Relaxed structures from a DFT study of interstitial H in amorphous In-Ga-Zn oxide (In:Ga:Zn = 1:2:1)

They can include metastable forms and reference structures, such as a clean host or a free molecule. Learned potentials proposed many of the starting structures, and made any amorphous part.

A periodic cell (Ga36HIn18O99Zn18, charge -1), relaxed in r2SCAN:
172
Lattice="12.8828 0 0 0 12.8828 0 0 0 12.8828" pbc="T T T"
O 11.456 0.086 0
O 3.679 5.615 0.31
Ga 1.139 9.242 0.508
O 3.355 2.663 0.584
O 12.756 5.237 0.818
O 9.402 6.812 0.806
Ga 4.593 7.244 0.795
O 10.248 9.995 0.863
Zn 4.832 1.344 0.953
In 1.728 6.333 0.981
O 6.374 6.666 1.011
In 11.012 8.1 1.125
O 8.736 2.063 1.293
Ga 9.37 3.838 1.362
Ga 6.238 4.828 1.448
Ga 2.364 12.005 1.438
Zn 12.285 1.01 1.479
O 2.291 10.2 1.524
In 8.316 10.43 1.516
O 6.906 11.945 1.6
O 0.248 8.104 1.683
Ga 5.26 11.137 1.7
O 3.188 7.529 1.948
O 4.05 12.551 1.935
O 7.915 4.693 2.16
O 1.073 0.134 2.267
Zn 8.132 6.868 2.299
Zn 3.331 3.823 2.369
O 5.892 1.77 2.52
Ga 12.557 4.437 2.541
O 5.159 9.51 2.507
Ga 7.68 1.445 2.706
O 10.655 3.938 2.683
O 1.733 4.941 2.665
O 12.825 2.574 2.804
O 5.006 4.792 2.81
O 7.761 8.765 2.842
Zn 3.262 9.136 2.957
O 11.128 0.299 3.272
O 11.005 8.026 3.261
O 9.594 10.726 3.334
Ga 1.436 1.674 3.417
Ga 12.75 8.572 3.479
O 3.091 2.33 3.578
Zn 12.781 12.144 3.826
O 7.975 0.071 3.926
Zn 4.695 1.259 4.006
In 10.713 2.257 4.007
O 8.836 6.472 4.049
Ga 6.205 8.921 3.993
O 8.517 2.582 4.108
O 12.391 5.486 4.078
O 12.829 10.289 4.124
Zn 8.298 4.498 4.217
Ga 9.671 12.239 4.3
Ga 5.16 5.666 4.423
In 9.386 8.961 4.359
O 2.954 10.241 4.445
In 1.552 5.756 4.627
Zn 10.72 6.162 4.636
O 5.049 7.528 4.612
O 1.178 7.834 4.55
O 0.814 0.731 4.852
O 5.805 10.473 5.032
O 3.593 5.354 5.347
O 3.827 12.814 5.26
O 6.687 5.117 5.35
O 7.556 8.666 5.497
O 9.983 0.651 5.683
O 5.675 1.872 5.742
O 1.364 3.948 5.729
In 1.363 9.71 5.685
Ga 4.127 10.936 5.701
In 7.79 1.146 5.764
O 11.306 2.881 5.897
O 10.283 7.774 5.934
O 9.448 4.977 5.987
O 9.069 10.988 6.018
Ga 2.105 0.319 6.087
In 8.159 6.692 6.107
Ga 7.223 10.637 6.212
In 3.8 7.458 6.476
Zn 6.404 3.566 6.603
O 1.373 11.629 6.625
Ga 12.856 3.493 6.77
In 3.143 3.635 6.778
O 6.765 12.471 6.795
H 2.175 6.856 6.884
O 3.292 9.477 6.949
Ga 4.849 0.626 6.986
Ga 11.316 1.116 7.002
O 12.743 9.31 7.111
O 3.032 1.503 7.215
O 8.039 2.667 7.257
Ga 9.907 3.78 7.275
O 0.215 1.718 7.408
Ga 11.11 8.503 7.37
O 4.372 11.671 7.484
O 11.365 12.233 7.618
O 4.919 3.985 7.679
O 5.373 7.118 7.735
Ga 9.714 11.393 7.734
O 11.881 4.671 7.778
O 6.9 9.972 7.918
O 10.403 2.175 8.238
O 8.06 7.074 8.177
In 0.098 11.096 8.227
Ga 6.642 8.262 8.436
O 10.227 9.76 8.434
O 1.952 3.851 8.56
Ga 3.353 10.407 8.661
Zn 5.259 5.432 8.819
O 11.182 7.368 8.849
O 5.501 0.915 8.856
In 6.207 11.738 8.901
O 8.655 12.422 8.906
O 9.393 4.428 9.006
In 8.566 1.659 9.148
Ga 12.146 5.859 9.132
In 1.283 1.812 9.184
O 1.895 11.359 9.271
Ga 8.376 5.838 9.52
O 0.972 6.448 9.624
O 2.937 8.677 9.648
Ga 2.274 5.104 9.846
Zn 10.748 3.401 10.023
O 6.76 5.114 10.029
O 4.523 10.88 10.035
O 3.864 6.007 10.076
O 0.112 9.515 10.063
O 12.877 0.093 10.178
O 6.05 8.335 10.173
Ga 4.593 1.536 10.324
O 12.619 2.741 10.323
Ga 1.312 8.144 10.352
In 10.964 8.861 10.363
O 2.766 1.318 10.509
Ga 4.287 7.751 10.498
O 4.686 3.351 10.673
O 6.995 11.119 10.737
Zn 8.869 11.547 10.73
O 11.562 5.159 10.756
O 10.188 1.712 10.923
O 7.552 2.196 10.873
O 8.897 6.717 11.029
O 10.586 10.782 10.984
Ga 6.506 3.659 11.102
In 0.937 11.411 11.11
Ga 11.925 1.165 11.351
O 2.04 4.315 11.505
Ga 6.052 9.678 11.63
Zn 3.974 11.91 11.561
O 5.161 0.682 11.942
In 0.008 4.004 12.026
Ga 10.317 5.993 12.035
O 11.364 7.601 11.997
Ga 3.843 4.038 12.247
O 1.602 7.907 12.196
O 4.63 8.318 12.207
Zn 8.942 1.403 12.362
Zn 2.09 1.56 12.358
Zn 6.735 12.364 12.419
Zn 7.837 7.441 12.518
O 2.284 12.395 12.477
O 8.682 12.388 12.483
O 10.057 4.249 12.627
O 7.495 9.267 12.739
O 12.879 10.53 12.741
O 5.133 10.911 12.74
Ga 11.058 11.216 12.707
O 0.227 2.023 12.769
O 5.877 3.884 12.838

A periodic cell (Ga36HIn18O99Zn18, charge -1), relaxed in HSE06:
172
Lattice="12.8828 0 0 0 12.8828 0 0 0 12.8828" pbc="T T T"
O 11.449 0.094 0.014
O 3.66 5.592 0.319
Ga 1.114 9.244 0.497
O 3.352 2.651 0.575
O 12.792 5.223 0.832
O 9.406 6.829 0.816
Ga 4.587 7.209 0.775
O 10.246 10.031 0.896
Zn 4.823 1.333 0.95
In 1.728 6.338 0.999
O 6.367 6.65 1.012
In 10.991 8.131 1.123
O 8.738 2.081 1.3
Ga 9.391 3.842 1.379
Ga 6.249 4.818 1.449
Ga 2.358 11.996 1.409
Zn 12.303 1.021 1.476
O 2.268 10.198 1.511
In 8.307 10.391 1.544
O 6.918 11.9 1.582
O 0.221 8.12 1.675
Ga 5.267 11.122 1.681
O 3.193 7.529 1.925
O 4.048 12.526 1.89
O 7.926 4.694 2.162
O 1.082 0.129 2.255
Zn 8.151 6.85 2.314
Zn 3.335 3.837 2.376
O 5.906 1.753 2.509
O 5.17 9.523 2.527
Ga 12.575 4.431 2.555
Ga 7.694 1.473 2.72
O 10.677 3.913 2.694
O 1.743 4.957 2.685
O 12.849 2.569 2.8
O 5.024 4.788 2.816
O 7.758 8.743 2.859
Zn 3.272 9.146 2.923
O 11.126 0.301 3.311
O 10.993 8.046 3.256
Ga 1.452 1.662 3.403
O 9.56 10.717 3.368
Ga 12.737 8.579 3.471
O 3.102 2.322 3.555
Zn 12.791 12.149 3.831
O 7.983 0.093 3.929
Zn 4.713 1.277 4.011
In 10.713 2.254 4.021
Ga 6.207 8.912 4.009
O 8.533 2.585 4.118
O 12.398 5.483 4.081
O 8.853 6.46 4.065
O 12.848 10.29 4.115
Zn 8.301 4.497 4.234
Ga 9.665 12.244 4.306
Ga 5.163 5.653 4.434
In 9.383 8.95 4.371
O 1.154 7.828 4.54
O 2.977 10.193 4.458
In 1.553 5.765 4.639
O 5.062 7.515 4.622
Zn 10.735 6.165 4.655
O 0.846 0.73 4.843
O 5.819 10.453 5.055
O 3.849 12.794 5.229
O 3.592 5.341 5.339
O 6.693 5.116 5.359
O 7.571 8.648 5.507
O 9.973 0.642 5.709
O 5.702 1.853 5.739
In 1.374 9.691 5.666
Ga 4.137 10.928 5.694
In 7.8 1.132 5.781
O 1.357 3.988 5.766
O 11.309 2.87 5.901
O 10.293 7.781 5.94
O 9.451 4.976 6.006
O 9.066 10.993 6.038
Ga 2.145 0.302 6.057
In 8.174 6.687 6.111
Ga 7.231 10.641 6.229
In 3.815 7.474 6.461
Zn 6.401 3.551 6.607
O 1.393 11.619 6.587
Ga 12.846 3.5 6.78
In 3.13 3.636 6.789
H 2.182 6.879 6.82
O 6.767 12.468 6.809
Ga 4.858 0.622 6.979
Ga 11.313 1.129 7.015
O 3.287 9.473 6.957
O 12.751 9.31 7.09
O 3.06 1.509 7.156
O 8.038 2.652 7.268
Ga 9.9 3.785 7.294
O 0.209 1.737 7.428
Ga 11.12 8.51 7.372
O 4.36 11.675 7.463
O 11.385 12.243 7.622
O 4.908 3.994 7.659
O 5.35 7.134 7.745
Ga 9.731 11.408 7.736
O 11.876 4.675 7.792
O 6.889 9.97 7.921
O 10.399 2.187 8.244
O 8.04 7.061 8.175
In 0.112 11.094 8.168
Ga 6.636 8.262 8.431
O 10.256 9.777 8.431
O 1.957 3.844 8.572
Ga 3.33 10.415 8.647
Zn 5.243 5.434 8.809
O 5.479 0.895 8.855
O 11.194 7.385 8.853
In 6.175 11.725 8.899
O 8.681 12.439 8.902
O 9.39 4.44 9.012
Ga 12.14 5.868 9.14
In 8.576 1.658 9.151
In 1.242 1.838 9.211
O 1.86 11.356 9.249
Ga 8.355 5.833 9.524
O 0.97 6.449 9.621
O 2.931 8.688 9.663
Ga 2.268 5.105 9.849
Zn 10.739 3.425 10.041
O 6.744 5.101 10.011
O 4.494 10.901 10.006
O 3.85 6.015 10.066
O 0.122 9.511 10.063
O 12.876 0.131 10.209
O 6.044 8.34 10.164
Ga 4.576 1.526 10.318
O 12.607 2.772 10.342
Ga 1.315 8.14 10.357
In 10.992 8.883 10.357
O 2.749 1.328 10.489
Ga 4.285 7.754 10.485
O 4.678 3.335 10.683
O 6.984 11.096 10.716
Zn 8.86 11.561 10.715
O 11.567 5.183 10.771
O 10.19 1.742 10.935
O 7.556 2.22 10.851
O 10.564 10.769 11.004
Ga 6.491 3.66 11.095
O 8.864 6.674 11.05
In 0.91 11.42 11.084
Ga 11.912 1.187 11.375
O 2.035 4.311 11.5
Ga 6.077 9.653 11.632
Zn 3.978 11.894 11.564
O 5.152 0.668 11.928
In 0.01 4.02 12.034
Ga 10.309 6.008 12.04
O 11.322 7.63 11.999
Ga 3.832 4.024 12.248
O 1.586 7.904 12.202
O 4.649 8.284 12.197
Zn 2.084 1.552 12.342
Zn 8.918 1.435 12.355
Zn 6.73 12.337 12.404
O 8.659 12.432 12.436
Zn 7.821 7.418 12.536
O 2.271 12.376 12.45
O 10.089 4.272 12.659
O 7.509 9.255 12.745
O 12.87 10.536 12.715
O 5.137 10.88 12.724
Ga 11.05 11.229 12.709
O 0.224 2.036 12.763
O 5.878 3.898 12.83

A periodic cell (Ga36HIn18O99Zn18, charge +1), relaxed in r2SCAN:
172
Lattice="12.8828 0 0 0 12.8828 0 0 0 12.8828" pbc="T T T"
O 12.857 10.529 0.057
O 3.655 5.569 0.357
O 3.355 2.601 0.56
Ga 1.097 9.206 0.676
O 12.728 5.214 0.811
Zn 4.821 1.266 0.897
O 9.412 6.822 0.929
Ga 4.614 7.129 0.975
In 1.712 6.298 1.055
O 8.709 2.023 1.245
O 6.424 6.631 1.241
O 10.245 10.174 1.212
In 8.206 10.519 1.206
Ga 9.321 3.796 1.323
In 10.957 8.194 1.309
Ga 2.273 11.972 1.367
Zn 12.208 1.035 1.458
Ga 6.243 4.731 1.528
Ga 5.141 11.066 1.503
O 6.75 11.939 1.452
O 2.372 10.158 1.564
O 3.99 12.501 1.753
O 0.235 8.064 1.853
O 3.2 7.426 2.106
O 0.994 0.086 2.2
O 7.912 4.604 2.21
Zn 3.277 3.756 2.331
O 5.901 1.744 2.441
Zn 8.152 6.912 2.417
O 5.207 9.492 2.417
Ga 12.523 4.442 2.525
O 10.627 3.962 2.606
Ga 7.69 1.424 2.684
O 1.714 4.903 2.668
O 12.81 2.605 2.786
O 8.063 9.06 2.841
O 4.951 4.713 2.857
Zn 3.325 9.111 2.958
O 11.101 0.486 3.097
Ga 1.343 1.581 3.358
O 11.049 8.113 3.437
O 2.979 2.311 3.575
Ga 12.836 8.578 3.642
Ga 6.43 9.02 3.825
Zn 12.597 11.955 3.79
O 8.1 12.834 3.795
Zn 4.639 1.307 3.884
In 10.745 2.367 4
O 0.579 10.253 4.035
O 8.485 2.534 4.101
O 12.367 5.485 4.064
O 8.836 6.423 4.097
O 10.773 10.88 4.066
Ga 9.855 12.401 4.202
Zn 8.301 4.465 4.273
Ga 5.175 5.687 4.407
O 5.417 7.533 4.394
In 9.578 9.256 4.549
In 1.544 5.754 4.58
Zn 10.746 6.294 4.619
O 3.521 12.664 4.608
O 0.645 0.654 4.8
O 3.391 9.563 4.846
O 6.011 10.63 4.782
O 1.081 7.751 4.874
Ga 4.31 11.138 5.175
O 6.659 5.08 5.354
O 3.56 5.839 5.404
O 7.654 8.758 5.45
O 10.012 0.758 5.615
O 5.677 1.771 5.573
In 7.832 1.076 5.714
Ga 2.111 0.308 5.817
O 1.452 4.011 5.751
O 11.416 2.955 5.873
In 1.448 9.641 5.892
O 10.285 7.812 6.029
O 9.392 4.96 6.099
In 8.188 6.746 6.116
In 4.102 7.842 6.105
O 9.006 11.038 6.109
Ga 7.216 10.62 6.2
Zn 6.43 3.513 6.526
O 1.625 11.645 6.676
Ga 0.058 3.52 6.789
In 3.141 3.554 6.802
O 6.684 12.464 6.803
O 3.16 1.425 6.891
Ga 4.979 0.716 6.98
Ga 11.297 1.228 6.95
O 4.266 11.701 7.018
O 12.633 9.525 7.149
H 3.297 11.7 7.217
O 7.828 2.461 7.306
O 0.244 1.732 7.412
Ga 10.13 3.963 7.417
O 2.914 9.026 7.381
O 5.404 7.129 7.542
Ga 11.1 8.558 7.474
O 4.918 3.93 7.599
O 11.318 12.342 7.596
O 11.94 4.728 7.781
O 6.655 9.947 7.822
Ga 9.72 11.414 7.776
O 10.363 2.252 8.174
O 8.054 7.131 8.207
In 0.119 11.347 8.151
Ga 6.579 8.246 8.414
O 1.911 3.782 8.545
O 10.164 9.788 8.539
Zn 5.282 5.465 8.635
O 5.378 0.835 8.83
O 11.188 7.38 8.92
Ga 3.128 9.972 8.949
In 6.22 11.72 8.884
O 8.618 12.408 8.94
In 8.581 1.677 9.12
O 9.457 4.52 9.124
Ga 12.105 5.839 9.225
In 1.107 1.842 9.283
O 1.798 11.195 9.338
Ga 8.357 5.904 9.566
O 0.968 6.38 9.685
Ga 2.284 5.037 9.825
O 4.431 10.954 9.773
O 3.884 5.923 9.946
O 6.726 5.126 9.95
O 5.915 8.325 10.115
O 12.806 0.053 10.159
O 2.886 8.597 10.176
Ga 4.509 1.524 10.294
O 0.07 9.377 10.291
O 12.445 2.776 10.367
O 2.685 1.304 10.467
Zn 10.428 3.561 10.543
In 10.904 8.835 10.45
Ga 1.197 7.99 10.609
O 4.668 3.316 10.668
Ga 4.3 7.534 10.675
O 6.965 11.036 10.696
Zn 8.866 11.495 10.715
O 7.507 2.189 10.849
O 10.087 1.665 10.927
O 11.58 5.244 10.899
Ga 6.482 3.675 11.052
O 8.869 6.748 11.11
In 0.753 11.296 11.145
O 10.548 10.724 11.153
Ga 11.847 1.155 11.335
Zn 3.868 11.831 11.411
O 2.076 4.264 11.484
Ga 6.073 9.558 11.587
O 5.071 0.6 11.855
In 0.074 3.982 12.044
Ga 10.314 6.079 12.156
O 11.312 7.696 12.176
Ga 3.862 4.002 12.268
O 4.844 8.06 12.321
Zn 6.627 12.352 12.277
Zn 8.845 1.305 12.355
Zn 2.072 1.475 12.353
O 1.544 7.812 12.422
O 2.205 12.293 12.388
O 9.871 4.278 12.533
O 8.588 12.274 12.496
Zn 7.763 7.304 12.645
O 7.547 9.177 12.635
O 5.013 10.758 12.558
O 0.219 1.982 12.744
O 5.872 3.972 12.803
Ga 11.057 11.208 12.848
O 11.385 0.093 12.851

A periodic cell (Ga36HIn18O99Zn18, charge +1), relaxed in HSE06:
172
Lattice="12.8828 0 0 0 12.8828 0 0 0 12.8828" pbc="T T T"
O 12.852 10.539 0.033
O 3.643 5.545 0.368
O 3.353 2.589 0.558
Ga 1.077 9.211 0.659
O 12.765 5.204 0.825
Zn 4.812 1.255 0.898
O 9.412 6.837 0.935
Ga 4.611 7.097 0.953
In 1.719 6.299 1.063
O 6.419 6.622 1.247
O 10.235 10.181 1.197
In 8.203 10.498 1.198
O 8.719 2.033 1.259
Ga 9.335 3.8 1.339
In 10.941 8.211 1.298
Ga 2.266 11.961 1.346
O 6.754 11.907 1.431
Zn 12.212 1.04 1.468
Ga 6.251 4.727 1.525
Ga 5.142 11.058 1.486
O 2.344 10.153 1.562
O 3.984 12.482 1.717
O 0.205 8.085 1.837
O 3.209 7.429 2.079
O 1.004 0.088 2.186
O 7.918 4.606 2.209
Zn 3.285 3.766 2.342
O 5.914 1.732 2.433
Zn 8.167 6.899 2.43
O 5.21 9.519 2.44
Ga 12.545 4.438 2.535
O 10.648 3.95 2.61
Ga 7.7 1.449 2.701
O 1.727 4.92 2.686
O 12.831 2.606 2.786
O 8.066 9.057 2.843
O 4.967 4.717 2.858
Zn 3.334 9.109 2.936
O 11.109 0.505 3.129
Ga 1.356 1.574 3.344
O 11.041 8.131 3.425
O 2.987 2.304 3.566
Ga 12.828 8.592 3.624
Ga 6.444 9.025 3.828
Zn 12.598 11.964 3.796
O 8.103 12.858 3.808
Zn 4.657 1.319 3.889
In 10.742 2.379 4.008
O 0.563 10.256 4.046
O 8.499 2.542 4.115
O 12.382 5.479 4.069
O 8.858 6.409 4.111
O 10.748 10.893 4.058
Ga 9.852 12.42 4.213
Zn 8.292 4.469 4.297
Ga 5.181 5.702 4.404
O 5.451 7.543 4.404
In 1.551 5.764 4.589
Zn 10.773 6.331 4.587
In 9.585 9.267 4.551
O 3.56 12.64 4.579
O 0.684 0.647 4.792
O 1.063 7.754 4.849
O 3.4 9.554 4.836
O 6.035 10.614 4.805
Ga 4.332 11.116 5.163
O 6.652 5.081 5.353
O 3.557 5.9 5.362
O 7.691 8.756 5.456
O 10.002 0.76 5.636
O 5.696 1.749 5.574
In 7.837 1.072 5.733
Ga 2.159 0.274 5.772
O 1.461 4.062 5.807
O 11.422 2.951 5.866
In 1.46 9.618 5.871
O 10.308 7.825 6.026
O 9.362 4.95 6.141
In 8.231 6.756 6.121
In 4.111 7.846 6.094
O 9.019 11.041 6.128
Ga 7.239 10.616 6.216
Zn 6.417 3.506 6.522
O 1.655 11.626 6.64
Ga 0.042 3.535 6.787
O 6.693 12.454 6.822
O 3.179 1.397 6.856
In 3.106 3.495 6.855
Ga 4.999 0.699 6.977
Ga 11.289 1.25 6.96
O 4.275 11.692 6.995
O 12.654 9.525 7.134
H 3.311 11.684 7.19
O 7.783 2.425 7.332
O 0.228 1.762 7.435
O 2.914 9.022 7.363
Ga 10.126 3.989 7.455
Ga 11.122 8.566 7.472
O 4.888 3.954 7.556
O 5.378 7.149 7.553
O 11.338 12.361 7.598
O 11.933 4.735 7.796
O 6.668 9.943 7.828
Ga 9.741 11.428 7.783
In 0.138 11.358 8.079
O 10.337 2.268 8.168
O 8.039 7.121 8.206
Ga 6.575 8.243 8.408
O 10.204 9.803 8.534
O 1.91 3.762 8.584
Zn 5.256 5.467 8.618
O 5.35 0.811 8.833
O 11.211 7.399 8.923
Ga 3.096 9.963 8.936
In 6.185 11.699 8.88
O 8.647 12.418 8.943
In 8.578 1.671 9.127
O 9.46 4.538 9.151
Ga 12.1 5.846 9.24
In 1.061 1.854 9.313
O 1.758 11.183 9.311
Ga 8.327 5.895 9.57
O 0.967 6.371 9.696
O 4.394 10.955 9.748
Ga 2.28 5.032 9.842
O 6.706 5.101 9.921
O 3.874 5.921 9.948
O 5.912 8.33 10.105
O 12.8 0.082 10.193
O 2.885 8.587 10.164
Ga 4.486 1.507 10.294
O 0.093 9.367 10.317
O 12.425 2.799 10.392
In 10.942 8.861 10.441
O 2.663 1.311 10.456
Zn 10.412 3.577 10.581
Ga 1.208 7.975 10.619
O 4.659 3.293 10.68
Ga 4.304 7.534 10.656
O 6.949 11.031 10.678
Zn 8.859 11.501 10.708
O 7.513 2.203 10.842
O 10.083 1.675 10.939
O 11.582 5.264 10.916
Ga 6.467 3.668 11.043
O 8.819 6.7 11.131
In 0.737 11.306 11.12
O 10.542 10.725 11.155
Ga 11.834 1.17 11.362
Zn 3.869 11.811 11.415
O 2.068 4.261 11.495
Ga 6.08 9.546 11.579
O 5.062 0.583 11.845
In 0.071 3.993 12.054
Ga 10.292 6.093 12.152
O 11.267 7.716 12.166
Zn 2.06 1.469 12.346
Ga 3.855 3.986 12.274
O 4.861 8.022 12.304
Zn 6.621 12.332 12.264
Zn 8.849 1.301 12.37
O 1.538 7.805 12.431
O 2.193 12.275 12.369
O 5.006 10.724 12.548
O 8.575 12.278 12.48
O 9.898 4.29 12.559
O 7.546 9.174 12.628
O 0.21 1.991 12.744
Zn 7.743 7.297 12.659
O 5.872 3.987 12.795
Ga 11.053 11.217 12.841
O 11.365 0.103 12.872

A periodic cell (Ga36HIn18O99Zn18, charge -1), relaxed in r2SCAN:
172
Lattice="12.8828 0 0 0 12.8828 0 0 0 12.8828" pbc="T T T"
O 11.336 0.136 0.055
O 3.618 5.657 0.312
O 3.348 2.771 0.427
Ga 1.145 9.262 0.639
O 12.761 5.218 0.741
O 9.362 6.896 0.831
Zn 4.744 1.429 0.868
Ga 4.576 7.248 0.856
In 1.695 6.379 1.024
O 6.383 6.713 1.099
O 10.249 10.187 1.15
In 8.197 10.514 1.098
O 8.62 1.907 1.237
In 10.958 8.205 1.224
Ga 9.242 3.689 1.302
Ga 6.217 4.818 1.409
Ga 2.306 12.019 1.417
Zn 12.21 1.079 1.534
O 2.396 10.21 1.558
Ga 5.258 11.266 1.657
O 6.934 12.07 1.718
O 0.243 8.09 1.762
O 3.997 12.602 1.891
O 3.201 7.54 2.035
O 7.876 4.636 2.115
O 1.007 0.114 2.219
Zn 3.284 3.82 2.219
Zn 8.14 6.941 2.335
Ga 7.55 0.917 2.426
O 5.891 1.708 2.408
Ga 12.513 4.411 2.436
O 5.251 9.623 2.434
O 10.65 3.837 2.47
O 1.723 4.941 2.613
O 12.866 2.611 2.823
O 4.969 4.766 2.78
O 8.029 9.066 2.77
Zn 3.384 9.186 2.973
O 11.164 0.487 3.235
O 11.038 8.079 3.339
Ga 1.407 1.606 3.402
O 3.066 2.297 3.428
Ga 12.815 8.55 3.566
Zn 12.646 11.981 3.811
Zn 4.69 1.374 3.928
Ga 6.417 9.047 3.85
O 8.15 12.864 3.916
O 12.319 5.453 3.969
O 8.812 6.404 4.015
O 0.554 10.23 3.956
O 10.764 10.85 4.031
In 10.736 2.403 4.074
O 8.609 2.62 4.2
Zn 8.243 4.469 4.179
Ga 5.169 5.723 4.347
O 5.364 7.572 4.396
In 9.58 9.216 4.446
Ga 9.889 12.372 4.356
In 1.485 5.69 4.556
Zn 10.708 6.184 4.655
O 0.838 0.61 4.813
O 1.065 7.707 4.762
O 3.366 9.599 4.862
O 5.976 10.597 4.871
O 6.662 5.144 5.324
O 3.551 5.79 5.329
O 3.887 12.765 5.285
O 7.689 8.764 5.392
O 5.717 1.967 5.553
Ga 4.327 11.001 5.609
O 10.031 0.758 5.721
In 7.836 1.214 5.677
O 1.457 3.965 5.726
In 1.39 9.605 5.822
O 11.5 2.959 5.946
In 8.178 6.743 6.048
O 10.262 7.793 5.957
Ga 2.081 0.342 6.119
O 9.49 5.022 6.064
In 3.973 7.767 6.14
O 9.034 11.101 6.069
Ga 7.256 10.669 6.196
Zn 6.456 3.62 6.573
O 1.505 11.58 6.641
O 6.574 12.521 6.737
Ga 4.929 0.819 6.833
Ga 0.176 3.481 6.947
In 3.134 3.754 6.906
Ga 11.341 1.185 7.007
O 3.137 1.572 7.044
O 12.548 9.45 7.055
O 7.86 2.535 7.321
O 2.638 8.811 7.339
O 0.296 1.578 7.386
Ga 10.209 3.958 7.36
Ga 11.022 8.52 7.435
O 4.355 10.958 7.452
O 5.337 7.216 7.605
O 11.37 12.285 7.644
O 4.961 4.004 7.652
O 11.965 4.761 7.775
Ga 9.735 11.424 7.759
O 6.99 9.968 7.886
H 2.904 5.698 8.036
O 8.038 7.098 8.132
O 10.421 2.261 8.202
In 0.113 11.162 8.175
Ga 6.617 8.275 8.4
O 1.629 3.672 8.481
O 10.149 9.782 8.516
Zn 5.204 5.543 8.74
Ga 3.214 10.072 8.719
O 5.242 0.766 8.753
In 5.983 11.635 8.771
O 11.109 7.376 8.906
O 8.695 12.458 8.896
In 8.613 1.676 9.087
O 9.503 4.525 9.076
Ga 12.052 5.855 9.231
In 1.063 1.764 9.307
O 1.868 11.252 9.296
Ga 2.308 5.208 9.514
Ga 8.377 5.889 9.493
O 0.878 6.443 9.707
O 6.771 5.09 9.884
O 2.895 8.585 9.941
O 5.996 8.307 10.131
O 4.444 10.736 10.097
Ga 4.452 1.534 10.216
O 0.056 9.474 10.172
O 12.8 0.066 10.263
O 3.991 5.886 10.303
O 12.408 2.757 10.377
In 10.893 8.867 10.415
O 2.653 1.287 10.488
O 4.687 3.309 10.546
Zn 10.421 3.541 10.522
Ga 1.224 8.084 10.495
Ga 4.294 7.646 10.643
O 6.936 11.154 10.564
Zn 8.839 11.516 10.641
O 7.495 2.145 10.811
O 10.087 1.645 10.941
O 11.533 5.227 10.901
Ga 6.486 3.651 10.98
O 8.86 6.771 11.031
In 0.88 11.339 11.116
O 2.084 4.324 11.212
O 10.5 10.743 11.155
Ga 11.848 1.185 11.416
Ga 5.965 9.731 11.476
Zn 3.891 11.872 11.533
O 5.03 0.708 11.845
In 0.159 4.037 11.933
Ga 3.827 4.21 12.025
Ga 10.248 6.062 12.121
O 11.3 7.686 12.107
Zn 6.602 12.486 12.071
Zn 8.832 1.297 12.323
O 1.56 7.916 12.329
O 4.689 8.345 12.287
Zn 2.072 1.558 12.358
O 9.736 4.266 12.503
Zn 7.728 7.398 12.506
O 7.483 9.265 12.507
O 8.479 12.264 12.466
O 2.242 12.359 12.454
O 5.838 4.058 12.69
O 5.252 11.027 12.704
O 0.217 2.041 12.773
Ga 11.103 11.234 12.816
O 0.01 10.566 12.868
